Relaxed structures: amorphous P0.8In0.2O2.3 on GaN

The learned potential PET-MAD made the insulator by melting and quenching. DFT then relaxed each cell, the stacks only partly.

A cell of the glass alone (In7O78P27), relaxed in r2SCAN:
112
Lattice="11.7753 0.0952 -0.2809 0.0952 12.5771 0.1468 -0.2809 0.1468 12.57" pbc="T T T"
O 4.424 3.883 0.399
O 9.691 11.224 0.356
O 2.407 8.838 0.627
O 7.282 12.075 0.641
P 3.031 3.872 0.792
O 7.625 7.892 0.965
O 8.733 3.577 1.217
O 2.638 5.301 1.543
O 2.349 2.779 1.559
O 9.127 6.04 1.762
P 2.612 8.483 2.009
O 0.318 10.255 2.038
O 2.208 12.01 1.997
P 8.652 7.493 2.143
O 9.841 8.404 2.082
O 5.438 11.078 2.11
P 6.839 11.45 2.101
P 8.887 4.5 2.318
O 3.906 7.514 2.264
In 10.079 10.455 2.408
O 7.943 10.498 2.461
P 2.966 6.261 2.709
O 1.726 7.276 2.711
P 1.491 10.901 2.708
O 6.999 0.218 2.873
In 2.605 1.228 2.878
O 2.54 9.685 3.038
O 10.272 4.241 3.116
O 10.579 12.371 3.074
O 7.812 4.599 3.403
O 7.809 7.5 3.378
O 0.665 1.313 3.647
O 4.156 2.567 3.644
P 11.648 0.194 3.816
O 3.528 5.595 3.894
O 1.043 11.427 4.147
P 11.04 5.106 4.222
O 0.664 5.174 4.153
P 6.965 0.461 4.405
O 3.641 12.479 4.351
O 6.492 1.963 4.504
O 10.163 6.305 4.554
O 0.09 8.939 4.628
O 9.187 10.073 4.811
P 5.027 2.532 4.855
In 8.073 6.033 4.87
O 8.272 0.26 5.059
O 5.971 12.162 5.217
O 11.252 0.298 5.266
O 5.298 3.829 5.555
O 10.918 4.147 5.57
O 6.16 6.679 5.604
P 4.405 12.474 5.645
O 5.881 9.285 5.701
O 4.503 1.483 5.908
In 4.293 5.576 5.919
P 9.081 9.304 6.046
P 0.1 8.791 6.065
O 3.304 7.518 6.199
O 8.115 8.076 6.157
P 6.363 8.073 6.332
O 9.355 2.457 6.536
O 8.664 4.884 6.541
O 2.128 5.356 6.525
O 10.463 8.654 6.473
In 9.683 0.429 6.627
P 9.779 3.881 6.616
O 0.795 7.529 6.66
O 0.736 10.018 6.84
O 4.017 11.692 6.793
P 2.163 6.806 6.886
O 8.765 10.247 7.282
O 6.195 7.752 7.793
O 11.346 11.978 7.811
O 10.483 3.996 8.051
O 4.35 5.411 8.126
P 0.572 10.805 8.223
O 8.403 0.232 8.323
O 11.301 6.407 8.439
O 2.346 6.955 8.472
O 1.983 11.278 8.606
P 8.607 9.826 8.865
O 9.225 8.477 9.009
O 4.005 9.834 8.985
P 10.92 5.103 9.073
P 3.561 6.145 9.161
O 0.148 9.718 9.239
O 7.17 10.025 9.2
In 5.564 8.665 9.528
O 9.486 10.875 9.638
P 3.082 10.756 9.759
P 9.142 12.486 9.817
O 0.455 4.248 9.955
O 2.786 5.089 10.084
O 4.272 7.078 10.072
O 10.118 0.736 10.17
O 9.95 5.366 10.201
In 10.563 7.46 10.364
O 3.601 11.881 10.506
O 2.169 9.706 10.586
P 1.433 5.07 10.895
P 0.622 9.992 10.878
O 7.969 12.277 10.968
O 6.586 7.951 11.187
O 0.853 6.376 11.253
O 0.369 11.358 11.284
O -0.069 8.818 11.501
O 9.084 8.111 11.759
O 7.439 10.071 12.041
O 1.719 4.138 12.091
P 7.675 8.478 12.059
P 8.069 11.501 12.321

A cell of the glass alone (In7O78P27), relaxed in r2SCAN:
112
Lattice="12.0479 0.1017 -0.244 0.1017 11.8475 -0.2279 -0.244 -0.2279 12.3462" pbc="T T T"
In 8.963 6.386 -0.161
O 11.058 6.409 -0.167
O 11.933 8.819 -0.069
P 5.902 4.811 -0.004
P 8.782 9.793 -0.01
O 1.611 2.189 0.107
O 9.127 4.214 0.105
O 10.072 10.703 0.238
O 10.417 1.314 0.437
O 8.98 8.413 0.496
O 11.816 3.803 0.764
In 2.027 8.595 0.797
O 6.758 3.796 0.871
O 2.237 4.474 0.958
P 1.253 3.418 1.088
O 4.876 5.332 1.148
O 7.795 10.5 1.083
P 8.243 4.272 1.33
O 4.787 11.806 1.315
O 4.014 7.696 1.474
O 8.179 5.697 1.834
O 2.832 10.174 1.855
In 10.724 2.643 2.058
P 4.363 6.408 2.081
P 3.692 11.35 2.163
O 8.672 3.219 2.371
P 8.04 11.216 2.433
O 1.215 2.577 2.511
O 8.002 0.838 2.576
O 1.228 8.103 2.733
O 2.54 0.59 2.843
O 3.168 5.809 2.909
O 11.776 10.164 2.873
O 10.933 0.705 3.022
O 10.775 7.813 3.137
O 9.337 10.617 3.092
O 5.52 6.485 3.223
P 12.011 8.561 3.208
O 6.832 10.703 3.296
O 3.568 2.894 3.426
P 2.382 2.051 3.484
P 10.792 11.234 3.456
O 6.352 4.081 3.625
O 4.365 10.954 3.675
O 11.027 3.662 3.9
O 5.715 1.183 4.068
In 7.504 2.317 4.137
P 5.715 11.567 4.073
P 5.798 5.294 4.239
P 2.978 5.654 4.47
O 1.721 1.801 4.828
O 1.807 4.96 4.93
O 4.397 5.056 4.929
O 3.136 7.178 4.917
O 10.952 11.331 4.947
O 0.437 8.545 5.061
O 8.902 3.321 5.236
P 10.411 3.509 5.27
O 6.686 5.946 5.346
O 7.996 0.583 5.479
O 1.653 10.758 5.495
O 5.948 11.166 5.557
O 9.415 7.18 5.815
In 0.349 0.812 5.946
P 1.163 9.473 6.049
O 11.124 2.476 6.122
O 10.573 4.889 6.122
O 4.833 8.579 6.214
P 3.616 7.808 6.307
P 7.28 11.761 6.321
O 6.427 3.706 6.488
P 6.834 5.081 6.742
P 9.664 6.047 6.674
O 2.306 8.609 6.72
O 7.839 10.612 7.081
O 8.305 5.314 7.185
O 3.582 6.57 7.258
O 0.207 9.613 7.287
O 6.572 1.026 7.449
O 6.009 5.944 7.74
O 0.559 0.208 7.947
P 11.858 11.01 7.936
O 10.398 11.16 7.885
O 10.351 6.333 8.073
O 4.06 4.483 8.402
P 4.516 5.916 8.441
O 9.541 8.626 8.757
P 6.19 1.103 9.038
O 4.669 0.886 9.112
In 8.673 10.545 9.057
P 9.935 7.291 9.309
O 6.419 2.548 9.442
O 4.536 6.744 9.628
O 0.312 10.385 9.603
O 7.035 0.058 9.711
In 4.271 2.888 9.708
O 11.322 7.4 10.044
O 8.887 6.583 10.115
O 2.286 2.588 10.165
O -0.162 1.832 10.411
O 9.897 11.678 10.375
O 1.784 0.233 10.825
P 1.221 1.798 10.868
P 1.061 10.814 10.925
O 7.981 9.736 10.977
O 1.927 9.73 11.415
O 4.738 3.816 11.477
P 11.76 7.213 11.633
O 6.504 5.685 11.813
O 1.195 6.737 11.888
P 10.333 -0.136 11.974
O -0.047 11.215 11.967

A cell of the glass alone (In7O78P27), relaxed in r2SCAN:
112
Lattice="12.3478 -0.4048 -0.1706 -0.4048 12.3664 0.0143 -0.1706 0.0143 12.2021" pbc="T T T"
P 0.497 6.955 0.148
P 2.621 5.953 0.317
O 5.268 2.341 0.549
O 7.957 4.582 0.699
O 10.611 3.846 0.814
P 6.542 4.968 0.914
O 11.611 6.171 0.89
O 6.445 6.586 0.917
O 5.021 8.632 0.905
O 1.765 7.23 1.033
O 2.827 4.841 1.309
O 5.292 12.177 1.273
P 11.311 4.811 1.663
P 5.574 7.525 1.845
O 5.94 4.511 2.212
O 0.323 4.682 2.346
O 11.21 -0.297 2.406
O 4.494 6.827 2.585
O 6.612 8.197 2.786
O 10.503 5.297 2.907
O 2.867 0.847 2.997
In 4.029 4.665 3.023
P 11.723 0.078 3.703
O 0.498 1.828 3.741
O 1.102 6.705 3.746
O 4.475 2.708 3.811
P 0.983 5.257 3.779
O 2.179 4.368 4.025
P 1.702 0.915 4.063
P 4.016 1.34 4.124
P 6.881 8.752 4.298
O 0.458 12 4.264
O 6.186 10.072 4.394
O 4.946 0.265 4.476
P 10.619 4.801 4.457
O 9.723 3.618 4.696
O -0.21 4.722 4.709
O 8.266 8.543 4.666
O 10.95 0.256 4.945
O 4.659 5.454 5.084
O 5.88 7.683 5.149
O 2.698 1.359 5.19
O 7.273 5.545 5.389
O 10.301 5.926 5.372
P 6 6.234 5.641
In 5.728 11.471 5.923
O 7.164 0.847 6.328
O 4.229 9.976 6.444
In 8.921 4.547 6.541
O 12.165 2.156 6.714
P 4.1 5.153 6.671
O 2.8 5.99 6.768
O 9.527 10.931 6.942
O 4.098 3.76 7.048
In 11.059 0.366 7.114
O 5.4 6.055 7.101
O 0.096 12.045 7.227
O 7.6 3.124 7.292
O 0.745 4.822 7.336
P 7.811 1.628 7.442
O 7.044 10.443 7.367
O 8.769 8.527 7.45
P 12.015 3.353 7.606
O 10.658 3.973 7.632
P 8.473 10.128 7.599
O 2.154 10.79 7.565
P 3.735 10.788 7.612
O 4.348 12.158 7.567
O 9.242 1.265 7.704
P 1.727 5.875 8.058
O 8.778 5.929 8.051
O 0.966 7.185 8.067
P 1.032 11.665 8.339
O 3.907 7.677 8.472
O 6.989 1.209 8.826
P 9.351 8.435 8.94
O 2.168 0.474 8.958
O 10.804 8.194 8.965
O 4.084 10.147 9.016
O 11.521 0.628 9.196
O 2.37 5.312 9.231
O 8.849 9.926 9.212
O 0.094 3.391 9.259
O 0.442 10.703 9.36
In 0.551 8.649 9.491
P 3.77 8.644 9.545
P 8.763 5.838 9.559
O 8.552 7.471 9.862
P 11.755 1.848 10.048
O 7.644 5.015 10.144
P 6.723 1.564 10.307
O 5.597 2.668 10.255
O 10.036 5.428 10.295
O 2.468 8.763 10.316
O 4.982 8.488 10.598
In 2.399 1.54 10.676
O 10.536 2.449 10.659
O 6.093 0.282 10.923
O 7.893 2.039 11.083
O 3.4 3.326 11.067
O 0.517 2.015 11.259
In 9.081 3.768 11.354
O -0.119 8.024 11.427
P 4.818 3.196 11.587
O 4.544 10.603 11.636
O 3.658 0.26 11.662
O 0.983 5.66 11.742
O 3.537 6.466 11.707
P 5.489 9.373 11.788
O 5.454 4.64 11.856
O 6.922 9.536 11.887
P 4.623 12.146 12.114

A cell of the glass alone (In7O78P27), relaxed in r2SCAN:
112
Lattice="12.4531 0.4927 0.424 0.4927 13.0483 0.1419 0.424 0.1419 11.8631" pbc="T T T"
O 2.216 3.378 0.382
In 6.602 9.58 0.483
O 6.304 12.863 0.503
O 8.764 9.827 0.788
O 2.964 10.88 0.756
P 2.929 12.322 0.933
P 0.838 3.473 0.975
O 0.403 1.882 1.202
O 7.449 7.827 1.194
P 8.895 8.374 1.223
P 8.77 2.525 1.507
O 6.185 5.135 1.655
O 8.31 1.108 1.809
O 8.821 5.434 1.823
O 5.79 10.889 1.842
P 5.673 12.391 1.881
O 1.668 12.654 1.932
O 4.161 12.83 1.887
O 0.529 4.266 2.145
P 0.674 0.941 2.391
O 10.157 2.778 2.438
P 7.444 4.989 2.374
O 7.725 3.298 2.484
O 9.647 8.115 2.514
O 6.309 13.068 3.035
O 11.698 1.08 3.392
O 1.596 1.479 3.411
In 9.443 6.374 3.632
In 7.239 1.352 3.651
P 10.482 2.05 3.766
O 7.533 5.44 3.863
O 9.371 1.26 4.329
O 5.568 2.66 4.258
O 11.12 5.553 4.472
O 3.167 3.45 4.666
O 11.037 3.059 4.783
O 7.334 9.492 4.834
P 4.602 3.468 5.029
O 5.069 5.042 4.962
O 5.817 7.467 5.145
O 0.509 3.808 5.261
In 1.689 2.082 5.426
O 2.647 6.559 5.386
P 11.492 4.498 5.473
O 0.228 0.233 5.569
O 7.651 13.374 5.632
O 9.023 6.885 5.713
P 6.591 8.745 5.809
P 5.559 6.12 5.907
O 3.487 1.124 6.207
O 7.545 2.747 6.232
O 5.403 9.509 6.518
P 7.217 1.362 6.581
O 4.711 3.248 6.634
O 6.889 5.707 6.574
O 10.706 4.588 6.767
P 2.903 6.701 6.803
P 8.153 6.705 6.882
O 4.579 6.437 7.047
O 7.311 8.082 7.071
O 10.618 1.547 7.25
P 4.367 1.781 7.243
P 12.201 1.161 7.333
O 5.821 1.162 7.364
O 0.562 1.839 7.379
O 10.279 9.418 7.415
O 3.58 10.939 7.544
O 2.61 7.957 7.569
O 8.256 0.829 7.737
O 2.42 5.443 7.669
P 4.826 10.251 7.772
O 8.652 6.237 8.197
O 6.054 11.221 8.249
P 9.471 1.626 8.337
O 12.636 13.015 8.526
O 3.813 1.806 8.607
P 11.021 9.847 8.587
O 9.143 3.012 8.715
O 12.536 9.749 8.653
In 10.195 4.895 8.759
O 4.88 9.153 8.933
O 10.702 11.426 8.885
P 2.469 5.232 9.261
O 0.983 4.689 9.415
In 1.512 8.294 9.371
O 10.025 0.71 9.485
O 3.489 4.226 9.623
P 11.563 12.531 9.611
O 10.833 6.634 9.791
P 6.164 11.553 9.799
O 2.567 6.56 9.943
O 10.431 9.146 9.929
O 6.197 13.063 9.944
O 11.435 3.77 9.955
O 1.228 2.243 10.062
O 2.88 9.416 10.447
P 4.351 9.568 10.438
O 4.74 11.138 10.353
O 7.248 10.784 10.463
In 3.281 2.3 10.629
P 12.785 3.921 10.572
O 7.682 1.331 10.657
P 11.004 7.849 10.659
O 12.139 12.203 10.891
P 6.32 1.015 11.021
O 12.434 8.12 11.054
O 5.262 2.048 11.22
O 5.243 8.909 11.429
O 2.831 0.385 11.515
O 10.117 7.702 11.924
O 9.453 3.189 12.047
O 12.649 4.409 12.069

A cell of the glass alone (In7O78P27), relaxed in r2SCAN:
112
Lattice="11.8423 -0.0027 0.3352 -0.0027 12.4387 0.1369 0.3352 0.1369 12.1675" pbc="T T T"
In 5.07 12.337 0.347
O 1.29 10.293 0.567
O 6.611 3.252 0.743
O 0.07 6.021 0.703
O 3.785 10.748 0.8
O 9.248 3.245 0.872
P 2.722 9.739 0.955
O 11.453 1.191 1.183
O 9.201 6.954 1.302
O 10.417 10.34 2.104
O 5.722 0.392 2.151
P 6.352 3.729 2.239
P 9.208 3.395 2.363
O 6.063 5.13 2.404
O 2.592 9.351 2.454
P 11.171 1.28 2.634
In 10.662 6.63 2.735
O 0.475 8.071 2.667
O 5.277 2.774 2.854
O 7.723 3.191 2.88
O 9.833 4.592 2.946
O 0.536 1.991 2.975
O 9.845 2.039 2.971
O 3.432 1.053 3.098
P 4.879 1.222 3.107
P 1.296 9.052 3.399
O 0.599 10.492 3.392
P 10.9 10.788 3.389
O 10.964 12.392 3.565
O 9.635 7.922 3.958
O 7.718 9.676 4.104
O 11.754 5.763 4.312
O 1.474 3.819 4.361
P 0.563 2.493 4.525
O 5.547 1.086 4.581
P 8.966 9.101 4.585
O 10.148 10.31 4.654
P 0.989 5.258 4.837
O 1.821 8.839 4.775
O 2.211 6.096 5.041
O 1.434 1.489 5.242
O 11.046 2.771 5.298
O 5.46 11.359 5.806
O 4.532 8.988 5.897
P 5.259 0.495 6.013
O 7.011 7.141 6.154
O 8.992 8.821 6.162
O 0.412 4.913 6.298
In 2.771 7.705 6.318
O 3.85 0.681 6.486
P 5.415 9.981 6.553
O 10.124 6.344 6.823
O 6.332 0.983 6.928
P 7.748 8.151 6.895
O 6.831 9.59 6.904
O 3.071 3.665 6.996
In 2.111 1.81 7.145
O 3.793 6.116 7.292
P 10.871 5.238 7.362
O 10.107 3.903 7.534
O 9.425 1.598 7.903
P 3.371 4.827 7.902
O 1.232 7.191 7.931
O 2.706 9.159 7.867
O 4.863 10.426 7.995
O 11.947 2.224 8.06
O 8.164 8.004 8.323
P 10.511 2.555 8.361
O 6.756 3.596 8.531
In 7.493 1.615 8.633
P 3.528 10.024 8.711
O 2.073 4.979 8.839
O 11.459 5.396 8.862
P 0.972 6.108 8.889
O 2.818 11.412 8.865
O 4.424 4.351 8.954
O 2.546 1.38 9.153
O 6.317 6.031 9.217
P 5.963 4.605 9.315
O 7.429 12.106 9.363
O 11.202 12.127 9.584
O 10.286 2.975 9.805
P 2.921 12.547 9.981
O 4.014 9.569 10.105
O 7.062 9.788 10.142
O 3.352 7.102 10.22
In 7.378 7.7 10.228
O 1.328 9.671 10.321
O 0.777 6.393 10.405
P 7.628 11.12 10.5
O 4.241 12.46 10.646
O 9.217 10.902 10.699
O 7.284 2.11 10.782
P 10.424 11.904 10.803
O 5.855 4.187 10.856
P 4.098 8.125 10.934
O 1.75 12.152 10.982
O 9.387 8.013 11.081
O 5.514 7.969 11.339
P 1.026 10.732 11.26
O 0.394 4.077 11.381
O 9.912 0.65 11.457
O 10.367 5.698 11.546
P 6.28 2.865 11.596
In 10.857 2.466 11.697
O 7.918 6.168 11.691
O 7.119 11.645 11.842
P 11.872 5.529 11.908
O 11.405 11.1 11.872
O 5.056 2.087 12.006
P 9.248 6.83 12.017
O 3.29 8.583 12.304

A cell of the glass alone (In7O78P27), relaxed in r2SCAN:
112
Lattice="12.8552 -0.2655 -0.0912 -0.2655 12.1104 -0.1583 -0.0912 -0.1583 12.1372" pbc="T T T"
P 8.853 9.684 -0.116
P 7.116 1.855 0.015
O 10.715 3.019 -0.009
O 6.211 0.74 0.67
O 7.653 10.139 0.66
O 12.739 1.729 0.948
In 5.809 9.042 0.86
O 7.667 2.793 1.023
O 10.048 9.453 0.956
O 11.885 6.332 1.065
O 8.627 5.449 1.247
O 2.027 9.582 1.329
O 6.984 7.426 1.54
O 4.957 10.831 1.466
In 9.54 3.561 1.696
O 0.801 4.736 1.712
O 4.177 8.176 1.789
P 12.407 5.286 1.935
P 5.77 0.073 2.031
P 8.095 6.581 2.037
O 4.398 0.979 2.235
P 2.833 8.734 2.186
O 9.855 1.514 2.28
O 9.362 7.51 2.375
P 10.047 8.895 2.432
O 11.412 4.228 2.511
O 2.056 7.423 2.723
In 0.358 2.946 2.824
O 2.093 1.586 3.002
O 11.395 8.789 3.027
O 10.621 11.462 3.047
O 6.684 0.199 3.156
O 3.327 4.373 3.184
O 9.049 9.745 3.319
P 10.591 0.883 3.415
P 3.433 1.17 3.418
O 7.638 6.111 3.482
O -0.012 6.296 3.526
O 8.957 3.956 3.739
O 3.106 9.476 3.652
O 11.788 1.632 3.92
P 1.262 6.991 3.995
O 3.15 11.888 4.004
O 0.862 10.73 4.115
P 2.311 10.61 4.349
O 4.224 2.061 4.43
P 2.524 4.476 4.394
P 9.559 10.947 4.362
P 8.433 5.135 4.469
O 9.544 0.433 4.602
O 1.207 3.748 4.552
O 2.199 6.016 4.793
O 9.568 6.143 4.944
O 0.986 8.122 4.925
In 12.194 9.166 5.054
O 8.177 10.598 5.241
O 10.582 10.432 5.348
O 5.783 9.82 5.505
O 7.478 4.87 5.58
O 3.376 4.056 5.714
P 4.145 2.696 5.905
O 2.704 10.45 5.866
P 6.91 10.943 6.041
O 11.257 7.542 6.053
O 6.68 0.19 6.296
O 5.522 2.981 6.349
O 4.385 8.081 6.342
P 10.268 6.47 6.37
O 0.574 0.864 6.468
O 3.329 1.732 6.721
O 8.88 2.376 6.9
O 6.659 7.64 6.889
P 5.764 8.965 6.863
O 0.396 10.115 6.921
O 11.106 1.441 6.959
O 10.555 5.256 7.118
O 9.063 7.326 7.149
In 7.291 3.632 7.24
P 1.841 10.271 7.213
P 12.561 1.178 7.375
O 6.95 10.042 7.374
O 2.379 8.873 7.75
P 9.714 1.563 7.848
P 3.735 8.061 7.791
P 7.733 6.985 7.859
O 9.272 0.107 8.12
O 7.432 5.566 8.114
O 4.905 9.14 8.228
O 2.299 11.325 8.166
O 0.307 2.759 8.265
O 3.623 6.838 8.547
In 3.453 1.087 8.687
O 12.521 0.442 8.864
O 6.943 2.684 9.023
O 10.075 2.136 9.198
O 7.674 7.846 9.154
O 4.402 2.956 9.316
O 5.352 0.716 9.497
P 0.459 1.939 9.635
P 5.673 2.221 9.703
O 1.863 1.591 9.971
In 9.554 0.223 10.232
O 12.591 2.369 10.683
P 7.268 7.409 10.7
O 7.228 5.974 10.867
O 9.25 10.39 10.913
O 6.088 8.313 11.023
O 7.963 0.951 11.26
O 5.956 2.458 11.269
O 11.185 0.457 11.45
O 8.564 8.06 11.456
P 11.667 1.795 11.972
